Relaxed point defects in PbSnTe2 (P4/mmm)

Each is one defect in a periodic cell, named by the atoms that it adds and removes. Nearby atoms may have rearranged, and its site needn't be the most stable one. Unless it was free, the lattice is the bulk crystal's, which may come from another functional.

One interstitial O atom (OPb12Sn12Te24), loosely relaxed in r2SCAN+rVV10:
49
Lattice="-4.5366 -9.0731 -6.4141 4.5366 -9.0731 6.4141 -9.0731 4.5366 6.4141" pbc="T T T"
O -4.693 -10.515 -3.263
Sn -2.619 -11.38 -3.216
Te -4.285 -8.488 -3.198
Sn -6.862 -6.758 -3.217
Pb -4.529 -13.608 0.031
Pb -0.006 -13.566 -0.008
Te -6.839 -11.301 -0.004
Te -2.363 -11.31 -0.004
Pb -9.062 -9.067 0.026
Pb -4.501 -8.991 -0.023
Te -11.385 -6.768 0.019
Te -6.869 -6.77 0.042
Te -2.285 -6.752 0.027
Pb -9.05 -4.509 0.002
Pb -4.512 -4.515 -0.021
Te -2.287 -2.251 0.017
Sn -10.934 -2.116 3.138
Te -4.596 -13.538 3.216
Te -0.078 -13.545 3.214
Sn -2.159 -11.353 3.192
Sn -6.814 -11.247 3.16
Te -9.177 -9.122 3.216
Te -0.088 -9.068 3.217
Te -4.686 -9.03 3.18
Sn -2.244 -6.886 3.172
Sn -6.747 -6.732 3.217
Te -0.097 -4.71 3.22
Te -4.643 -4.583 3.224
Te -9.121 -4.462 3.217
Sn -2.108 -2.394 3.168
Sn -6.72 -2.338 3.196
Te -4.543 0.031 3.22
Te -9.041 0.144 3.19
Pb -9.026 -13.566 6.42
Te -6.829 -11.269 6.42
Te -2.312 -11.312 6.419
Pb 0.045 -9.069 6.423
Pb -4.498 -9.047 6.357
Te -6.854 -6.779 6.441
Te -2.299 -6.801 6.436
Te 2.229 -6.782 6.429
Pb -9.063 -4.539 6.426
Pb -4.488 -4.528 6.447
Te -6.844 -2.275 6.426
Pb -9.003 0.022 6.42
Sn -6.749 -6.794 9.615
Sn -2.052 -6.812 9.61
Sn -6.68 -2.303 9.608
Te -4.618 -4.557 9.659
